Relaxed structures from a DFT study of B on Si's site next to Sn on Si's site in Si (Fd-3m)

They can include metastable forms, forms that only their symmetry keeps from distorting, and reference structures, such as a clean host or a free molecule. Many lattices were held, and may come from another functional. Learned potentials proposed many of the starting structures, and made any amorphous part.

A supercell with the defect (1 B, 62 Si and 1 Sn atoms, charge -1), relaxed in r2SCAN:
64
Lattice="10.8884 0 0 0 0 10.8885 0 -10.8885 0" pbc="T T T"
Si 6.01 -10.322 0.513
Sn 3.567 -1.878 0.519
Si 0.667 -10.179 0.682
Si 3.404 -7.493 0.679
Si 8.832 -7.5 0.67
Si 0.674 -4.77 0.677
Si 6.153 -4.778 0.682
Si 8.839 -2.04 0.679
Si 4.78 -8.891 1.986
Si 10.196 -8.832 2.034
Si 2.048 -6.124 2.036
Si 7.501 -6.137 2.034
Si 10.209 -3.396 2.036
Si 7.441 -0.664 1.986
Si 4.837 -3.453 2.091
Si 1.992 -0.607 2.091
Si 3.4 -10.18 3.416
Si 8.826 -10.211 3.38
Si 0.681 -7.485 3.402
Si 6.122 -7.507 3.38
Si 3.408 -4.773 3.41
Si 8.848 -4.763 3.402
Si 0.672 -2.036 3.41
Si 6.153 -2.044 3.416
Si 2.047 -8.835 4.776
Si 7.485 -8.848 4.758
Si 4.767 -6.136 4.773
Si 10.211 -6.122 4.761
Si 2.046 -3.398 4.761
Si 7.498 -3.397 4.776
Si 4.766 -0.679 4.759
Si 10.197 -0.677 4.773
Si 0.703 -10.214 6.146
Si 6.126 -10.207 6.131
Si 3.412 -7.503 6.14
Si 8.847 -7.486 6.125
Si 0.681 -4.763 6.125
Si 6.118 -4.741 6.146
Si 3.403 -2.041 6.13
Si 8.83 -2.032 6.14
Si 4.753 -8.871 7.51
Si 10.215 -8.849 7.487
Si 2.049 -6.137 7.472
Si 7.484 -6.118 7.487
Si 10.195 -3.395 7.472
Si 4.778 -3.347 7.53
Si 2.098 -0.666 7.53
Si 7.462 -0.691 7.51
Si 8.84 -10.206 8.845
Si 6.127 -7.493 8.845
Si 3.401 -4.777 8.819
Si 0.667 -2.043 8.819
Si 0.703 -7.506 8.851
Si 8.826 -4.741 8.851
Si 3.569 -10.323 8.962
Si 6.009 -1.875 8.962
Si 1.993 -3.451 10.136
B 4.895 -0.55 10.077
Si 2.097 -8.892 10.192
Si 7.462 -8.87 10.219
Si 4.766 -6.121 10.205
Si 10.2 -6.133 10.205
Si 7.441 -3.347 10.192
Si 10.212 -0.678 10.206

A supercell with the defect (1 B, 62 Si and 1 Sn atoms, charge -1), relaxed in HSE06:
64
Lattice="10.8884 0 0 0 0 10.8885 0 -10.8885 0" pbc="T T T"
Si 6.009 -10.324 0.512
Sn 3.567 -1.877 0.519
Si 0.667 -10.179 0.682
Si 3.404 -7.494 0.679
Si 8.832 -7.5 0.671
Si 0.673 -4.771 0.677
Si 6.153 -4.777 0.682
Si 8.839 -2.04 0.679
Si 4.781 -8.892 1.985
Si 10.196 -8.832 2.034
Si 2.048 -6.124 2.036
Si 7.501 -6.136 2.034
Si 10.209 -3.396 2.036
Si 7.44 -0.664 1.985
Si 4.836 -3.452 2.09
Si 1.992 -0.608 2.09
Si 3.4 -10.18 3.416
Si 8.826 -10.211 3.379
Si 0.681 -7.485 3.403
Si 6.121 -7.507 3.379
Si 3.407 -4.773 3.411
Si 8.847 -4.763 3.402
Si 0.671 -2.037 3.411
Si 6.153 -2.044 3.416
Si 2.047 -8.835 4.776
Si 7.485 -8.847 4.757
Si 4.768 -6.136 4.773
Si 10.211 -6.121 4.761
Si 2.046 -3.398 4.761
Si 7.498 -3.397 4.776
Si 4.766 -0.678 4.759
Si 10.197 -0.676 4.773
Si 0.703 -10.215 6.147
Si 6.126 -10.206 6.131
Si 3.412 -7.503 6.14
Si 8.847 -7.485 6.125
Si 0.681 -4.763 6.125
Si 6.118 -4.741 6.146
Si 3.403 -2.041 6.131
Si 8.83 -2.032 6.14
Si 4.754 -8.871 7.51
Si 10.215 -8.848 7.487
Si 2.05 -6.137 7.472
Si 7.485 -6.117 7.487
Si 10.196 -3.395 7.472
Si 4.778 -3.346 7.531
Si 2.099 -0.666 7.531
Si 7.461 -0.691 7.51
Si 8.84 -10.206 8.845
Si 6.127 -7.493 8.845
Si 3.401 -4.777 8.819
Si 0.667 -2.043 8.819
Si 0.704 -7.507 8.852
Si 8.826 -4.74 8.852
Si 3.572 -10.325 8.963
Si 6.007 -1.873 8.963
Si 1.994 -3.45 10.137
B 4.892 -0.552 10.081
Si 2.099 -8.892 10.191
Si 7.462 -8.87 10.219
Si 4.766 -6.121 10.205
Si 10.2 -6.133 10.204
Si 7.44 -3.346 10.191
Si 10.212 -0.678 10.205

A supercell with the defect (1 B, 62 Si and 1 Sn atoms, charge -1), relaxed in PBEsol:
64
Lattice="10.8884 0 0 0 0 10.8885 0 -10.8885 0" pbc="T T T"
Si 6.004 -10.328 0.51
Sn 3.574 -1.871 0.513
Si 0.667 -10.178 0.681
Si 3.405 -7.494 0.679
Si 8.832 -7.5 0.669
Si 0.674 -4.77 0.678
Si 6.155 -4.777 0.681
Si 8.839 -2.039 0.679
Si 4.783 -8.894 1.984
Si 10.196 -8.832 2.034
Si 2.047 -6.124 2.036
Si 7.501 -6.137 2.034
Si 10.208 -3.397 2.036
Si 7.439 -0.661 1.983
Si 4.836 -3.45 2.088
Si 1.994 -0.609 2.088
Si 3.401 -10.179 3.415
Si 8.825 -10.211 3.379
Si 0.681 -7.485 3.402
Si 6.122 -7.507 3.379
Si 3.407 -4.772 3.41
Si 8.848 -4.763 3.402
Si 0.672 -2.037 3.409
Si 6.154 -2.043 3.415
Si 2.046 -8.835 4.776
Si 7.484 -8.848 4.759
Si 4.768 -6.135 4.773
Si 10.211 -6.122 4.761
Si 2.046 -3.398 4.761
Si 7.498 -3.398 4.776
Si 4.766 -0.678 4.758
Si 10.197 -0.676 4.773
Si 0.704 -10.215 6.148
Si 6.125 -10.207 6.133
Si 3.413 -7.504 6.14
Si 8.847 -7.486 6.125
Si 0.681 -4.763 6.125
Si 6.117 -4.74 6.148
Si 3.403 -2.041 6.131
Si 8.829 -2.032 6.14
Si 4.749 -8.874 7.512
Si 10.214 -8.849 7.488
Si 2.049 -6.137 7.472
Si 7.484 -6.119 7.488
Si 10.196 -3.395 7.472
Si 4.78 -3.343 7.533
Si 2.101 -0.664 7.533
Si 7.459 -0.695 7.512
Si 8.837 -10.206 8.846
Si 6.126 -7.495 8.846
Si 3.402 -4.776 8.818
Si 0.668 -2.042 8.818
Si 0.704 -7.507 8.852
Si 8.825 -4.74 8.852
Si 3.573 -10.329 8.968
Si 6.003 -1.871 8.968
Si 1.996 -3.448 10.139
B 4.895 -0.549 10.077
Si 2.1 -8.894 10.189
Si 7.46 -8.872 10.223
Si 4.766 -6.121 10.205
Si 10.2 -6.132 10.203
Si 7.439 -3.344 10.189
Si 10.212 -0.678 10.205

A supercell with the defect (1 B, 62 Si and 1 Sn atoms, charge -1), relaxed in RPBE:
64
Lattice="10.8884 0 0 0 0 10.8885 0 -10.8885 0" pbc="T T T"
Si 6.009 -10.324 0.511
Sn 3.572 -1.872 0.514
Si 0.666 -10.178 0.681
Si 3.405 -7.494 0.679
Si 8.833 -7.5 0.669
Si 0.672 -4.772 0.678
Si 6.155 -4.778 0.681
Si 8.838 -2.039 0.679
Si 4.783 -8.893 1.985
Si 10.195 -8.832 2.035
Si 2.047 -6.125 2.036
Si 7.501 -6.137 2.034
Si 10.207 -3.397 2.036
Si 7.439 -0.661 1.985
Si 4.837 -3.456 2.093
Si 1.989 -0.607 2.093
Si 3.401 -10.178 3.416
Si 8.825 -10.211 3.379
Si 0.681 -7.485 3.403
Si 6.121 -7.507 3.379
Si 3.407 -4.774 3.412
Si 8.847 -4.763 3.403
Si 0.67 -2.037 3.411
Si 6.154 -2.043 3.416
Si 2.047 -8.835 4.777
Si 7.484 -8.848 4.758
Si 4.768 -6.136 4.774
Si 10.211 -6.122 4.761
Si 2.046 -3.398 4.762
Si 7.498 -3.398 4.777
Si 4.766 -0.678 4.759
Si 10.197 -0.676 4.774
Si 0.703 -10.216 6.147
Si 6.126 -10.207 6.132
Si 3.413 -7.503 6.139
Si 8.847 -7.486 6.125
Si 0.681 -4.763 6.125
Si 6.117 -4.741 6.147
Si 3.403 -2.041 6.131
Si 8.83 -2.031 6.139
Si 4.751 -8.872 7.51
Si 10.214 -8.849 7.488
Si 2.049 -6.138 7.472
Si 7.484 -6.118 7.488
Si 10.195 -3.395 7.472
Si 4.78 -3.344 7.532
Si 2.1 -0.664 7.532
Si 7.461 -0.694 7.51
Si 8.839 -10.206 8.845
Si 6.126 -7.494 8.845
Si 3.402 -4.777 8.818
Si 0.667 -2.042 8.818
Si 0.704 -7.507 8.852
Si 8.826 -4.74 8.852
Si 3.572 -10.325 8.963
Si 6.007 -1.872 8.963
Si 1.991 -3.453 10.136
B 4.9 -0.545 10.073
Si 2.099 -8.893 10.189
Si 7.462 -8.87 10.221
Si 4.766 -6.121 10.205
Si 10.2 -6.133 10.203
Si 7.439 -3.345 10.189
Si 10.212 -0.678 10.205
